Relaxed structures: Zr2GaSb3

One point defect at a time was put into Zr2GaSb3: Ga-on-Zr antisite; Sb vacancy (9-fold site); Zr-on-Sb antisite (9-fold site). The perfect cell has 24 atoms. Its lattice was held, and the atoms relaxed.

Zr2GaSb3 (P-4m2), relaxed in PBEsol:
{"group": "P-4m2", "cell": {"a": 3.89, "c": 8.674}, "sites": [["Ga", "1a", 0, 0, 0], ["Sb", "1b", 0.5, 0.5, 0], ["Sb", "2g", 0, 0.5, 0.6154], ["Zr", "2g", 0, 0.5, 0.2602]]}

A neutral Ga-on-Zr antisite in Zr2GaSb3 (P-4m2), 24-atom cell, relaxed in r2SCAN:
24
Lattice="0 7.8591 0 -7.8591 0 0 3.9296 3.9296 8.7797" pbc="T T T"
Ga 0 3.929 0.008
Ga 0 7.859 0.008
Zr -3.93 5.894 2.225
Zr -3.93 1.965 2.28
Zr 0 5.894 2.273
Ga 0 1.965 2.359
Sb -5.865 3.942 3.414
Sb -1.994 3.942 3.414
Sb -5.865 7.847 3.414
Sb -1.994 7.847 3.414
Sb -3.93 5.894 5.275
Sb 0 5.894 5.365
Sb -3.93 9.824 5.411
Sb 0 9.824 5.589
Zr -1.962 3.938 6.481
Zr 1.962 3.938 6.481
Zr -1.962 7.851 6.481
Zr 1.962 7.851 6.481
Sb -1.927 5.894 8.738
Sb 1.927 5.894 8.738
Ga 0 7.871 8.772
Sb -1.967 9.824 8.764
Sb 1.967 9.824 8.764
Ga 0 11.777 8.772

A neutral Ga-on-Zr antisite in Zr2GaSb3 (P-4m2), 24-atom cell, relaxed in PBEsol:
24
Lattice="0 7.7794 0 -7.7794 0 0 3.8897 3.8897 8.6741" pbc="T T T"
Ga 0 0.004 0.009
Ga 0 3.886 0.009
Zr -3.89 1.945 2.248
Zr -3.89 5.835 2.201
Zr 0 5.835 2.244
Ga 0 1.945 2.331
Sb -5.808 3.903 3.373
Sb -1.972 3.903 3.373
Sb -5.808 7.766 3.373
Sb -1.972 7.766 3.373
Sb -3.89 5.835 5.22
Sb 0 5.835 5.298
Sb -3.89 9.724 5.333
Sb 0 9.724 5.501
Zr -1.945 3.898 6.409
Zr 1.945 3.898 6.409
Zr -1.945 7.771 6.409
Zr 1.945 7.771 6.409
Sb -1.908 5.835 8.641
Sb 1.908 5.835 8.641
Ga 0 7.794 8.661
Sb -1.949 9.724 8.657
Sb 1.949 9.724 8.657
Ga 0 11.655 8.661

A neutral Sb vacancy (9-fold site) in Zr2GaSb3 (P-4m2), 24-atom cell, relaxed in r2SCAN:
23
Lattice="0 7.8591 0 -7.8591 0 0 3.9296 3.9296 8.7797" pbc="T T T"
Sb -5.892 1.965 0.025
Sb -1.967 1.965 0.025
Zr -3.93 1.965 2.301
Zr 0 1.965 2.312
Zr -3.93 5.894 2.305
Zr 0 5.894 2.277
Sb -5.919 3.914 3.403
Sb -1.94 3.914 3.403
Sb -5.919 7.875 3.403
Sb -1.94 7.875 3.403
Sb -3.93 5.894 5.42
Sb 0 5.894 5.379
Sb -3.93 9.824 5.412
Zr -2.03 3.993 6.499
Zr 2.03 3.993 6.499
Zr -2.03 7.796 6.499
Zr 2.03 7.796 6.499
Ga 0 3.912 8.695
Ga 0 7.877 8.695
Ga -3.93 3.929 8.778
Ga -3.93 7.859 8.778
Sb -1.958 9.824 8.755
Sb 1.958 9.824 8.755

A neutral Sb vacancy (9-fold site) in Zr2GaSb3 (P-4m2), 24-atom cell, relaxed in PBEsol:
23
Lattice="0 7.7794 0 -7.7794 0 0 3.8897 3.8897 8.6741" pbc="T T T"
Sb -5.84 1.945 0.019
Sb -1.939 1.945 0.019
Zr 0 5.835 2.245
Zr -3.89 1.945 2.262
Zr 0 1.945 2.297
Zr -3.89 5.835 2.278
Sb -5.85 3.881 3.361
Sb -1.93 3.881 3.361
Sb -5.85 7.788 3.361
Sb -1.93 7.788 3.361
Sb 0 5.835 5.308
Sb -3.89 9.724 5.336
Sb -3.89 5.835 5.365
Zr -1.984 3.929 6.417
Zr 1.984 3.929 6.417
Zr -1.984 7.74 6.417
Zr 1.984 7.74 6.417
Ga 0 3.882 8.601
Ga 0 7.787 8.601
Ga 3.89 7.781 8.672
Sb -1.936 9.724 8.657
Sb 1.936 9.724 8.657
Ga 3.89 11.667 8.672

A neutral Zr-on-Sb antisite (9-fold site) in Zr2GaSb3 (P-4m2), 24-atom cell, relaxed in r2SCAN:
24
Lattice="0 7.8591 0 -7.8591 0 0 3.9296 3.9296 8.7797" pbc="T T T"
Ga -3.93 3.972 0.01
Ga 0 3.953 0.012
Sb -5.898 5.894 0.006
Sb -1.962 5.894 0.006
Ga -3.93 7.816 0.01
Ga 0 7.836 0.012
Zr 0 1.965 2.127
Zr -3.93 1.965 2.302
Zr 0 5.894 2.301
Zr -3.93 5.894 2.351
Sb -5.957 3.866 3.435
Sb -1.902 3.866 3.435
Sb -5.957 7.922 3.435
Sb -1.902 7.922 3.435
Zr 0 9.824 5.051
Sb 0 5.894 5.364
Sb -3.93 9.824 5.372
Sb -3.93 5.894 5.481
Zr -2.036 3.982 6.528
Zr 2.036 3.982 6.528
Zr -2.036 7.807 6.528
Zr 2.036 7.807 6.528
Sb -1.918 5.894 8.77
Sb 1.918 5.894 8.77

A neutral Zr-on-Sb antisite (9-fold site) in Zr2GaSb3 (P-4m2), 24-atom cell, relaxed in PBEsol:
24
Lattice="0 7.7794 0 -7.7794 0 0 3.8897 3.8897 8.6741" pbc="T T T"
Ga -3.89 3.926 0.003
Ga 0 3.907 0.012
Sb -5.837 5.835 0.008
Sb -1.942 5.835 0.008
Ga -3.89 7.743 0.003
Ga 0 7.762 0.012
Zr 0 1.945 2.111
Zr -3.89 1.945 2.265
Zr -3.89 5.835 2.32
Zr 0 5.835 2.268
Sb -5.888 3.835 3.392
Sb -1.891 3.835 3.392
Sb -5.888 7.834 3.392
Sb -1.891 7.834 3.392
Zr 0 9.724 5.019
Sb 0 5.835 5.304
Sb -3.89 9.724 5.312
Sb -3.89 5.835 5.408
Zr -2 3.928 6.449
Zr 2 3.928 6.449
Zr -2 7.741 6.449
Zr 2 7.741 6.449
Sb -1.905 5.835 8.662
Sb 1.905 5.835 8.662
